Relaxed structures: I-42d ZnGeP2(110) on P-4m2 Si3Ge(112) [diamond structure (110)]

2 cells of ZnGeP2(110) on 2 of Si3Ge(112), with [1-10] along [11-1]; the film is strained by +2.4% and +0.9% in the plane and −0.9% along its normal. The learned potential PET-MAD placed the film on the substrate, for up to three pairs of terminations. DFT then relaxed up to 6 Å on each side of the interface, with the rest of the substrate held and the rest of the film rigid, and the same atoms of each slab alone.

The interface (48 Ge, 8 H, 48 P, 72 Si and 24 Zn atoms), relaxed in r2SCAN+rVV10:
200
Lattice="0 7.7543 0 -10.9406 0 0 0 0 60.48" pbc="T T F"
H -7.36 1.839 7.442
H -1.89 1.839 7.442
H -10.412 3.796 7.427
H -4.942 3.796 7.427
H -7.316 5.804 7.411
H -1.846 5.804 7.411
H -10.456 7.722 7.454
H -4.986 7.722 7.454
Si -9.533 3.798 8.635
Si -4.063 3.798 8.635
Si -8.218 1.865 8.668
Si -2.747 1.865 8.668
Ge -8.224 5.775 8.651
Ge -2.754 5.775 8.651
Si -9.588 7.719 8.67
Si -4.117 7.719 8.67
Si -6.826 1.853 10.555
Si -1.355 1.853 10.555
Ge -10.935 3.818 10.563
Ge -5.465 3.818 10.563
Si -6.844 5.774 10.59
Si -1.374 5.774 10.59
Si -5.474 7.686 10.583
Si -0.004 7.686 10.583
Ge -8.206 1.874 12.506
Ge -2.736 1.874 12.506
Si -9.575 3.836 12.53
Si -4.104 3.836 12.53
Si -8.204 5.747 12.511
Si -2.733 5.747 12.511
Si -9.567 7.663 12.487
Si -4.096 7.663 12.487
Si -5.47 3.805 14.443
Si 0 3.805 14.443
Si -6.838 5.724 14.424
Si -1.368 5.724 14.424
Ge -5.47 7.682 14.443
Ge 0 7.682 14.443
Si -6.838 1.885 14.463
Si -1.368 1.885 14.463
Si -8.205 1.875 16.382
Si -2.735 1.875 16.382
Si -9.573 3.794 16.363
Si -4.103 3.794 16.363
Ge -8.205 5.752 16.382
Ge -2.735 5.752 16.382
Si -9.573 7.71 16.401
Si -4.103 7.71 16.401
Si -6.838 1.865 18.301
Si -1.368 1.865 18.301
Ge -5.47 3.823 18.32
Ge 0 3.823 18.32
Si -6.838 5.781 18.34
Si -1.368 5.781 18.34
Si -5.47 7.7 18.32
Si 0 7.7 18.32
Si -9.573 7.69 20.24
Si -4.103 7.69 20.24
Ge -8.205 1.893 20.259
Ge -2.735 1.893 20.259
Si -9.573 3.851 20.278
Si -4.103 3.851 20.278
Si -8.205 5.77 20.259
Si -2.735 5.77 20.259
Si -6.838 1.922 22.217
Si -1.368 1.922 22.217
Si -5.47 3.841 22.198
Si 0 3.841 22.198
Si -6.838 5.76 22.178
Si -1.368 5.76 22.178
Ge -5.47 7.718 22.198
Ge 0 7.718 22.198
Si -8.205 1.911 24.136
Si -2.735 1.911 24.136
Si -9.573 3.831 24.117
Si -4.103 3.831 24.117
Ge -8.205 5.789 24.136
Ge -2.735 5.789 24.136
Si -9.573 7.746 24.155
Si -4.103 7.746 24.155
Si -6.845 1.884 26.062
Si -1.373 1.89 26.072
Ge -5.473 3.841 26.071
Ge -0.001 3.844 26.061
Si -6.837 5.805 26.108
Si -1.368 5.799 26.098
Si -5.471 7.726 26.062
Si -0.003 7.721 26.071
Ge -8.208 1.922 28.028
Ge -2.743 1.883 28.046
Si -9.594 3.865 28.016
Si -4.093 3.865 28.021
Si -8.21 5.769 28.041
Si -2.742 5.802 28.018
Si -9.566 7.703 27.983
Si -4.135 7.694 27.986
Si -5.47 3.834 29.935
Si -1.364 5.712 29.937
Ge -0.002 7.695 29.937
Si -6.795 1.867 29.957
Si -1.296 1.975 29.97
Si -10.863 3.873 29.974
Si -6.797 5.812 29.958
Ge -5.378 7.723 29.999
Ge -9.382 0.015 31.834
Zn -9.43 3.795 31.849
Ge -3.943 3.894 31.821
P -8.014 1.907 31.864
P -2.583 1.911 31.877
P -8.059 5.769 31.884
P -2.539 5.755 31.867
Zn -3.907 7.662 31.886
Zn -6.622 1.903 33.761
Ge -1.116 1.905 33.759
P -10.725 3.837 33.804
P -5.254 3.842 33.761
Ge -6.584 5.776 33.755
Zn -1.143 5.776 33.762
P -10.723 7.723 33.757
P -5.256 7.717 33.802
P -2.524 1.884 35.638
P -7.993 5.763 35.636
P -7.993 1.915 35.686
Ge -9.346 3.835 35.681
Zn -3.872 3.845 35.677
P -2.522 5.795 35.683
Zn -9.346 7.721 35.677
Ge -3.879 7.712 35.681
Ge -6.615 1.901 37.578
Zn -1.146 1.902 37.577
P -5.261 3.823 37.592
P -10.731 3.857 37.563
Zn -6.617 5.779 37.577
Ge -1.145 5.778 37.578
P -10.732 7.7 37.592
P -5.261 7.734 37.563
P -7.997 1.885 39.466
P -2.524 1.918 39.495
Zn -9.351 3.841 39.481
Ge -3.881 3.84 39.479
P -7.995 5.795 39.495
P -2.527 5.762 39.466
Ge -9.351 7.717 39.479
Zn -3.881 7.718 39.481
Zn -6.617 1.902 41.383
Ge -1.145 1.901 41.384
P -10.732 3.823 41.398
P -5.261 3.857 41.369
Ge -6.615 5.778 41.384
Zn -1.146 5.779 41.383
P -10.731 7.734 41.369
P -5.261 7.7 41.398
P -7.995 1.918 43.301
P -2.527 1.885 43.272
Ge -9.351 3.84 43.285
Zn -3.881 3.841 43.287
P -7.997 5.762 43.272
P -2.524 5.795 43.301
Zn -9.351 7.718 43.287
Ge -3.881 7.717 43.285
Ge -6.615 1.901 45.19
Zn -1.146 1.902 45.189
P -5.261 3.823 45.204
P -10.731 3.857 45.175
Zn -6.617 5.779 45.189
Ge -1.145 5.778 45.19
P -10.732 7.7 45.204
P -5.261 7.734 45.175
P -7.997 1.885 47.078
P -2.524 1.918 47.107
Zn -9.351 3.841 47.093
Ge -3.881 3.84 47.091
P -7.995 5.795 47.107
P -2.527 5.762 47.078
Ge -9.351 7.717 47.091
Zn -3.881 7.718 47.093
Zn -6.61 1.893 48.984
Ge -1.142 1.916 48.99
P -10.708 3.828 49.004
P -5.256 3.861 48.997
Ge -6.612 5.793 48.99
Zn -1.14 5.77 48.984
P -10.727 7.739 48.997
P -5.238 7.705 49.004
P -8.009 1.893 50.929
P -2.535 1.912 50.874
Ge -9.322 3.84 50.918
P -8.005 5.789 50.874
P -2.539 5.77 50.929
Ge -3.852 7.717 50.918
Zn -3.933 3.84 50.999
Zn -9.403 7.717 50.999
Zn -0.79 1.83 52.416
Ge -6.221 2.006 52.382
Zn -6.261 5.707 52.416
Ge -0.751 5.883 52.382
P -5.132 0.021 52.869
P -10.602 3.899 52.869
P -5.131 3.801 53.094
P -10.601 7.678 53.094

The strained slab of I-42d ZnGeP2(110) alone (24 Ge, 48 P and 24 Zn atoms), relaxed in r2SCAN+rVV10:
96
Lattice="0 7.7543 0 -10.9406 0 0 0 0 34.56" pbc="T T F"
P -7.854 1.855 6.522
P -2.383 5.732 6.522
P -2.397 1.952 6.746
P -7.868 5.829 6.746
Zn -8.971 3.765 7.22
Zn -3.501 7.643 7.22
Ge -8.948 0.07 7.255
Ge -3.478 3.947 7.255
Zn -6.663 1.867 8.623
Zn -1.193 5.744 8.623
Ge -1.117 1.892 8.692
P -10.731 3.833 8.74
P -5.279 3.813 8.678
Ge -6.587 5.769 8.692
P -10.75 7.69 8.678
P -5.26 7.71 8.74
P -7.99 1.915 10.617
P -2.497 1.877 10.607
Ge -9.342 3.847 10.632
Zn -3.864 3.814 10.628
P -7.967 5.754 10.607
P -2.52 5.792 10.617
Zn -9.334 7.692 10.628
Ge -3.871 7.724 10.632
Ge -6.611 1.893 12.524
Zn -1.142 1.894 12.523
P -10.727 3.849 12.509
P -5.257 3.815 12.538
Zn -6.612 5.771 12.523
Ge -1.141 5.77 12.524
P -10.727 7.692 12.538
P -5.257 7.726 12.509
P -7.993 1.877 14.412
P -2.52 1.91 14.441
Zn -9.347 3.832 14.427
Ge -3.877 3.832 14.425
P -7.99 5.787 14.441
P -2.523 5.754 14.412
Ge -9.347 7.709 14.425
Zn -3.876 7.71 14.427
Zn -6.612 1.894 16.329
Ge -1.141 1.893 16.33
P -10.727 3.815 16.344
P -5.257 3.849 16.315
Ge -6.611 5.77 16.33
Zn -1.142 5.771 16.329
P -10.727 7.726 16.315
P -5.257 7.692 16.344
P -7.99 1.91 18.247
P -2.523 1.877 18.218
Ge -9.347 3.832 18.231
Zn -3.876 3.832 18.233
P -7.993 5.754 18.218
P -2.52 5.787 18.247
Zn -9.347 7.71 18.233
Ge -3.877 7.709 18.231
Ge -6.611 1.893 20.136
Zn -1.142 1.894 20.135
P -10.727 3.849 20.121
P -5.257 3.815 20.15
Zn -6.612 5.771 20.135
Ge -1.141 5.77 20.136
P -10.727 7.692 20.15
P -5.257 7.726 20.121
P -7.993 1.877 22.024
Zn -9.347 3.832 22.039
Ge -3.877 3.832 22.037
P -2.523 5.754 22.024
Ge -9.347 7.709 22.037
Zn -3.876 7.71 22.039
P -2.52 1.91 22.053
P -7.99 5.787 22.053
Zn -6.606 1.885 23.93
Ge -1.137 1.908 23.936
P -10.704 3.82 23.95
P -5.252 3.853 23.942
Ge -6.608 5.785 23.936
Zn -1.136 5.762 23.93
P -10.722 7.73 23.942
P -5.234 7.697 23.95
P -2.53 1.903 25.82
P -8.001 5.78 25.82
P -8.005 1.884 25.875
Ge -9.318 3.832 25.864
Zn -3.928 3.831 25.945
P -2.534 5.761 25.875
Zn -9.399 7.708 25.945
Ge -3.848 7.709 25.864
Ge -6.217 1.998 27.328
Ge -0.746 5.875 27.328
Zn -0.786 1.822 27.362
Zn -6.256 5.699 27.362
P -5.127 0.013 27.815
P -10.598 3.89 27.815
P -5.127 3.793 28.04
P -10.597 7.67 28.04
